Relaxed surfaces of BiScO2 (P63/mmc)

Miller indices refer to the conventional cell with roughly a = 3.3 Å, c = 13.6 Å. A slab's termination, or an adsorbate's site, needn't be the most stable one. Unless it was free, the lattice is the bulk crystal's, which may come from another functional.

A (10-10) slab with O added as an adsorbate (Bi12O25Sc12), relaxed in RPBE with the first 26 atoms held:
49
Lattice="6.672 0 0 0 13.8289 0 0 0 22.6041" pbc="T T F"
Bi 0 10.372 6.077
Bi 3.336 10.372 6.077
O 0 7.975 6.425
O 3.336 7.975 6.425
O 0 12.768 6.425
O 3.336 12.768 6.425
Sc 1.668 7.128 7.289
Sc 5.004 7.128 7.289
Sc 1.668 13.615 7.289
Sc 5.004 13.615 7.289
Bi 0 3.457 7.968
Bi 3.336 3.457 7.968
O 0 1.007 8.155
O 3.336 1.007 8.155
O 0 5.907 8.155
O 3.336 5.907 8.155
Bi 1.668 10.372 9.127
Bi 5.004 10.372 9.127
O 1.668 7.982 9.155
O 5.004 7.982 9.155
O 1.668 12.762 9.155
O 5.004 12.762 9.155
Sc 0 0 10.052
Sc 3.336 0 10.052
Sc 0 6.914 10.052
Sc 3.336 6.914 10.052
O 1.679 1.086 10.924
O 4.986 1.105 10.905
Bi 5.007 3.57 10.941
O 1.661 5.835 10.921
O 5.013 5.884 10.942
Bi 1.668 3.451 11.011
O 3.269 7.922 11.905
O 0.091 8.028 11.866
O 3.343 12.821 11.918
O 6.657 12.92 11.919
Bi 3.245 10.314 12.033
Sc 5.03 0.223 12.742
Sc 1.624 0.175 12.764
Sc 1.702 6.665 12.801
Bi 6.219 9.796 13.034
Sc 4.965 6.795 13.061
O 3.313 1.071 13.647
O 0.04 5.76 13.575
O 0.006 1.096 13.675
O 3.291 5.779 13.659
Bi 0.086 3.446 14.013
Bi 3.243 3.356 14.019
O 5.236 8.423 14.221

A (10-10) slab with O added as an adsorbate (Bi12O25Sc12), relaxed in RPBE with the first 26 atoms held:
49
Lattice="6.672 0 0 0 13.8289 0 0 0 22.6041" pbc="T T F"
Bi 0 10.372 6.077
Bi 3.336 10.372 6.077
O 0 7.975 6.425
O 3.336 7.975 6.425
O 0 12.768 6.425
O 3.336 12.768 6.425
Sc 1.668 7.128 7.289
Sc 5.004 7.128 7.289
Sc 1.668 13.615 7.289
Sc 5.004 13.615 7.289
Bi 0 3.457 7.968
Bi 3.336 3.457 7.968
O 0 1.007 8.155
O 3.336 1.007 8.155
O 0 5.907 8.155
O 3.336 5.907 8.155
Bi 1.668 10.372 9.127
Bi 5.004 10.372 9.127
O 1.668 7.982 9.155
O 5.004 7.982 9.155
O 1.668 12.762 9.155
O 5.004 12.762 9.155
Sc 0 0 10.052
Sc 3.336 0 10.052
Sc 0 6.914 10.052
Sc 3.336 6.914 10.052
Bi 5.004 3.47 10.791
O 1.668 1.148 10.897
O 5.004 1.11 10.876
O 5.004 5.826 10.927
O 1.668 5.979 11.05
Bi 1.668 3.642 11.16
O 3.497 8.004 11.824
O 6.511 8.004 11.824
O 3.34 12.964 11.989
O 6.668 12.964 11.989
Bi 0 10.17 12.276
Bi 3.336 10.17 12.276
Sc 1.668 0.323 12.746
Sc 5.004 0.317 12.767
Sc 5.004 6.693 12.811
Sc 1.668 7.076 12.984
O 1.668 9.254 13.522
O 0.003 1.27 13.634
O 3.333 1.27 13.634
O 0.041 6.045 13.702
O 3.295 6.045 13.702
Bi 0.101 3.557 14.041
Bi 3.235 3.557 14.041

A (10-10) slab with Cl added as an adsorbate (Bi12ClO24Sc12), relaxed in RPBE with the first 26 atoms held:
49
Lattice="6.672 0 0 0 13.8289 0 0 0 22.6041" pbc="T T F"
Bi 0 10.372 6.077
Bi 3.336 10.372 6.077
O 0 7.975 6.425
O 3.336 7.975 6.425
O 0 12.768 6.425
O 3.336 12.768 6.425
Sc 1.668 7.128 7.289
Sc 5.004 7.128 7.289
Sc 1.668 13.615 7.289
Sc 5.004 13.615 7.289
Bi 0 3.457 7.968
Bi 3.336 3.457 7.968
O 0 1.007 8.155
O 3.336 1.007 8.155
O 0 5.907 8.155
O 3.336 5.907 8.155
Bi 1.668 10.372 9.127
Bi 5.004 10.372 9.127
O 1.668 7.982 9.155
O 5.004 7.982 9.155
O 1.668 12.762 9.155
O 5.004 12.762 9.155
Sc 0 0 10.052
Sc 3.336 0 10.052
Sc 0 6.914 10.052
Sc 3.336 6.914 10.052
Bi 5.004 3.462 10.847
O 1.668 1.074 10.938
O 5.004 1.085 10.913
O 5.004 5.829 10.914
O 1.668 5.9 10.982
Bi 1.668 3.569 11.104
O 3.422 7.967 11.896
O 6.586 7.967 11.896
O 3.367 12.834 11.943
O 6.641 12.834 11.943
Bi 3.452 10.317 12.157
Bi 6.556 10.317 12.157
Sc 1.668 0.215 12.784
Sc 5.004 0.236 12.788
Sc 5.004 6.692 12.789
Sc 1.668 6.88 12.98
O 0.012 1.108 13.636
O 3.324 1.108 13.636
O 0.009 5.811 13.589
O 3.327 5.811 13.589
Bi 0.091 3.477 14.014
Bi 3.245 3.477 14.014
Cl 1.668 8.767 14.661

A (10-10) slab with Cl added as an adsorbate (Bi12ClO24Sc12), relaxed in RPBE with the first 26 atoms held:
49
Lattice="6.672 0 0 0 13.8289 0 0 0 22.6041" pbc="T T F"
Bi 0 10.372 6.077
Bi 3.336 10.372 6.077
O 0 7.975 6.425
O 3.336 7.975 6.425
O 0 12.768 6.425
O 3.336 12.768 6.425
Sc 1.668 7.128 7.289
Sc 5.004 7.128 7.289
Sc 1.668 13.615 7.289
Sc 5.004 13.615 7.289
Bi 0 3.457 7.968
Bi 3.336 3.457 7.968
O 0 1.007 8.155
O 3.336 1.007 8.155
O 0 5.907 8.155
O 3.336 5.907 8.155
Bi 1.668 10.372 9.127
Bi 5.004 10.372 9.127
O 1.668 7.982 9.155
O 5.004 7.982 9.155
O 1.668 12.762 9.155
O 5.004 12.762 9.155
Sc 0 0 10.052
Sc 3.336 0 10.052
Sc 0 6.914 10.052
Sc 3.336 6.914 10.052
O 1.669 5.825 10.931
O 5.003 5.825 10.931
O 1.688 1.034 10.975
O 4.984 1.034 10.975
Bi 1.664 3.392 11.001
Bi 5.008 3.392 11.001
O 0 12.751 11.794
O 0 7.901 11.932
O 3.336 7.898 11.941
O 3.336 12.755 11.944
Bi 3.336 10.387 12.081
Bi 0 10.477 12.208
Sc 1.665 6.692 12.784
Sc 5.007 6.692 12.784
Sc 1.646 0.11 12.896
Sc 5.026 0.11 12.896
O 0 1.216 13.433
O 3.336 5.798 13.635
O 3.336 1.016 13.651
O 0 5.848 13.67
Bi 3.336 3.433 13.961
Bi 0 3.488 13.978
Cl 0 12.212 14.705
